Relaxed structures: GaAs/Al0.1875Ga0.8125As0.8125P0.1875 on GaAs(001)

Each layer is strained to the substrate's lattice, and an alloy is one quasirandom cell.

A superlattice of the two layers (Al5As43Ga43P5), relaxed in r2SCAN:
96
Lattice="7.9917 0 0 0 7.9917 0 0 0 33.6898" pbc="T T T"
Ga 0.002 0.046 0.69
Ga 3.994 0.005 0.726
Ga 4.006 3.992 0.712
Ga 7.981 3.95 0.677
As 1.989 0.01 2.12
As 6.003 0.01 2.12
As 1.989 3.986 2.101
As 6.002 3.985 2.119
Ga 1.997 2.001 3.535
Ga 5.995 1.997 3.542
Ga 1.988 5.99 3.516
Ga 6.004 5.994 3.521
As 3.995 1.999 4.948
As 0.001 5.992 4.946
As 3.995 5.992 4.927
As 0.002 1.999 4.952
Ga 0.001 3.997 6.362
Ga 3.996 3.999 6.356
Ga 0.001 7.99 6.361
Ga 3.995 7.987 6.354
As 2 3.997 7.772
As 5.993 3.997 7.772
As 2 7.989 7.772
As 5.993 7.99 7.772
Ga 1.999 1.998 9.184
Ga 5.994 1.998 9.185
Ga 1.998 5.993 9.186
Ga 5.994 5.992 9.187
As 0.002 1.999 10.601
As 3.995 1.999 10.599
As 0.002 5.992 10.601
As 3.995 5.992 10.599
Ga 0.004 3.997 12.02
Ga 3.993 3.996 12.015
Ga 0 7.99 12.013
Ga 3.996 7.991 12.009
As 2.002 3.997 13.444
As 5.991 3.997 13.425
As 2.001 7.99 13.424
As 5.991 7.99 13.424
Ga 1.999 1.987 14.848
Ga 5.993 1.999 14.834
Ga 5.989 5.992 14.842
Ga 2.003 6.005 14.854
As 4.003 1.989 16.257
As 7.985 1.989 16.254
As 4.003 6.002 16.278
As 7.985 6.003 16.257
Al 0.002 3.995 17.644
Ga 4.044 0.011 17.702
Al 7.946 0.001 17.677
Ga 3.994 3.985 17.67
As 1.989 0.009 19.052
P 6.005 0.011 19.057
As 1.986 3.986 19.078
As 6.005 3.988 19.058
Ga 6.035 1.954 20.448
Ga 5.995 6.041 20.408
Ga 1.954 1.981 20.498
Ga 1.997 6.008 20.461
As 4.01 1.981 21.841
P 7.973 1.981 21.843
As 4.013 6.011 21.841
As 7.974 6.008 21.845
Ga 7.946 0.043 23.233
Al 7.981 3.949 23.187
Ga 4.005 3.994 23.224
Ga 4.043 0.003 23.272
As 1.992 0.007 24.616
P 6.001 0.008 24.617
As 1.989 3.989 24.616
As 6.002 3.99 24.618
Ga 2 1.989 26.035
Ga 5.991 1.953 25.987
Ga 1.993 6.003 26.027
Ga 5.997 6.041 25.977
As 4.012 1.981 27.425
As 7.974 1.981 27.422
As 4.012 6.012 27.426
As 7.973 6.011 27.421
Ga 4.009 3.989 28.82
Al 7.976 3.997 28.798
Ga 4.043 0.008 28.872
Al 7.945 0 28.853
As 1.989 0.008 30.223
P 6.003 0.009 30.232
As 1.986 3.988 30.206
As 6.004 3.989 30.232
Ga 1.951 1.999 31.646
Ga 6.038 1.954 31.622
Ga 1.999 5.992 31.61
Ga 5.994 6.041 31.584
As 4 1.991 33
P 7.985 1.991 33.003
As 4.003 6.001 33.006
As 7.986 6 33.005
